Relaxed structures: R-3 La4Ti3O12(0001) on R-3 Te4O9(0001)

3 cells of La4Ti3O12(0001) on 1 of Te4O9(0001), with [10-10] along [11-20]; the film is strained by −3.3% and −3.3% in the plane and +2.9% along its normal. The learned potential PET-MAD placed the film on the substrate, for up to three pairs of terminations. DFT then relaxed up to 6 Å on each side of the interface, with the rest of the substrate held and the rest of the film rigid, and the same atoms of each slab alone.

The strained slab of R-3 La4Ti3O12(0001) alone (36 La, 108 O and 27 Ti atoms), relaxed in r2SCAN+rVV10:
171
Lattice="9.2981 0 0 -4.649 8.0524 0 0 0 38.4" pbc="T T F"
La 0.035 0.013 6.871
La 4.669 2.701 6.873
La 0.024 5.37 6.867
O 4.701 0.407 6.971
O 7.332 1.131 6.972
O 2.015 1.18 6.961
O 0.046 3.072 6.967
O 2.668 3.83 6.967
O 6.657 3.857 6.958
O 4.692 5.765 6.962
O -1.97 6.511 6.962
O 1.993 6.543 6.967
Ti 3.13 0.012 7.795
Ti -1.526 2.69 7.796
Ti 3.121 5.383 7.796
La 6.223 0.011 8.985
La 1.575 2.695 8.986
La -3.074 5.38 8.979
O 6.211 2.422 9.142
O -0.985 4.182 9.145
O 4.139 4.17 9.149
O 3.666 6.869 9.144
O -3.085 7.792 9.141
O -0.51 1.489 9.159
O 3.662 1.497 9.152
O 1.568 5.105 9.152
O -0.51 6.851 9.15
Ti 0.025 0.011 10.283
Ti 4.673 2.695 10.283
Ti 0.026 5.378 10.283
O 7.769 0.268 11.375
O 1.035 1.224 11.373
O 5.229 1.213 11.368
O 3.119 2.957 11.374
O 0.577 3.895 11.368
O 5.681 3.91 11.372
O -1.53 5.638 11.374
O 1.03 6.594 11.373
O 5.229 6.58 11.366
La 3.126 0.008 11.493
La -1.525 2.694 11.493
La 3.125 5.379 11.493
Ti 6.224 0.01 12.691
Ti 1.575 2.694 12.691
Ti -3.074 5.378 12.691
O 2.637 1.468 13.561
O 6.753 1.546 13.558
O -0.022 2.386 13.556
O -2.012 4.152 13.561
O 2.104 4.23 13.558
O 4.627 5.07 13.556
O 2.637 6.836 13.561
O -2.545 6.914 13.558
O -0.022 7.754 13.556
La 0.025 0.01 13.873
La 4.674 2.695 13.873
La 0.025 5.379 13.873
La 3.124 0.009 15.603
La -1.525 2.693 15.603
La 3.124 5.377 15.603
O 7.818 0.319 15.919
O 1.045 1.162 15.913
O 5.162 1.239 15.914
O 3.169 3.003 15.919
O 5.694 3.846 15.913
O 0.513 3.923 15.914
O -1.48 5.688 15.919
O 1.045 6.53 15.913
O 5.162 6.607 15.914
Ti 6.222 0.011 16.785
Ti 1.573 2.695 16.785
Ti -3.076 5.379 16.785
La 0.023 0.012 17.975
La 4.672 2.696 17.975
La 0.023 5.38 17.975
O 2.571 1.494 18.11
O 6.763 1.481 18.106
O 0.026 2.431 18.099
O -2.078 4.178 18.11
O 2.114 4.165 18.106
O 4.675 5.115 18.099
O -2.535 6.849 18.106
O 2.571 6.862 18.11
O 0.026 7.799 18.099
Ti 3.122 0.011 19.213
Ti -1.527 2.695 19.213
Ti 3.123 5.38 19.213
O 1.568 0.279 20.32
O 4.136 1.228 20.316
O 8.322 1.213 20.317
O 6.217 2.963 20.32
O -0.514 3.912 20.316
O 3.673 3.897 20.317
O 1.568 5.647 20.32
O -0.976 6.581 20.317
O 4.136 6.596 20.316
La 6.224 0.01 20.449
La 1.575 2.694 20.449
La -3.074 5.378 20.449
Ti 0.025 0.01 21.639
Ti 4.674 2.694 21.639
Ti 0.025 5.378 21.639
O 0.554 1.546 22.507
O 5.737 1.468 22.51
O 3.077 2.386 22.505
O 1.087 4.152 22.51
O 5.203 4.23 22.507
O -1.572 5.07 22.505
O -3.562 6.836 22.51
O 0.554 6.914 22.507
O 3.077 7.754 22.505
La 3.124 0.01 22.822
La -1.525 2.695 22.822
La 3.124 5.379 22.822
La 6.223 0.009 24.552
La 1.574 2.693 24.552
La -3.075 5.377 24.552
O 1.62 0.319 24.868
O 4.145 1.162 24.862
O 8.261 1.239 24.863
O 6.269 3.003 24.868
O -0.504 3.846 24.862
O 3.612 3.923 24.863
O 1.62 5.688 24.868
O 4.145 6.53 24.862
O -1.037 6.607 24.863
Ti 0.023 0.011 25.734
Ti 4.672 2.695 25.734
Ti 0.023 5.379 25.734
La 3.123 0.012 26.923
La -1.526 2.696 26.923
La 3.123 5.38 26.923
O 0.559 1.487 27.044
O 3.126 2.426 27.038
O 5.208 4.171 27.044
O -1.523 5.11 27.038
O 0.559 6.855 27.044
O 3.126 7.794 27.038
O 5.675 1.498 27.052
O 1.026 4.183 27.052
O -3.623 6.867 27.052
Ti 6.224 0.011 28.131
Ti 1.575 2.695 28.131
Ti -3.074 5.379 28.131
O 4.694 0.296 29.281
O 2.1 1.215 29.262
O 7.246 1.198 29.268
O 0.045 2.98 29.281
O 2.597 3.882 29.268
O 6.749 3.899 29.262
O 4.694 5.665 29.281
O -2.052 6.566 29.268
O 2.1 6.583 29.262
La 0.026 0.009 29.445
La 4.675 2.693 29.445
La 0.026 5.378 29.445
Ti 3.124 0.009 30.616
Ti -1.525 2.693 30.616
Ti 3.124 5.377 30.616
O -0.406 1.529 31.447
O 3.567 1.568 31.438
O 6.196 2.303 31.431
O 4.243 4.213 31.447
O -1.082 4.253 31.438
O 1.547 4.987 31.431
O -0.406 6.897 31.447
O 3.567 6.937 31.438
O -3.102 7.671 31.431
La 6.222 0.01 31.526
La 1.573 2.694 31.526
La -3.076 5.378 31.526
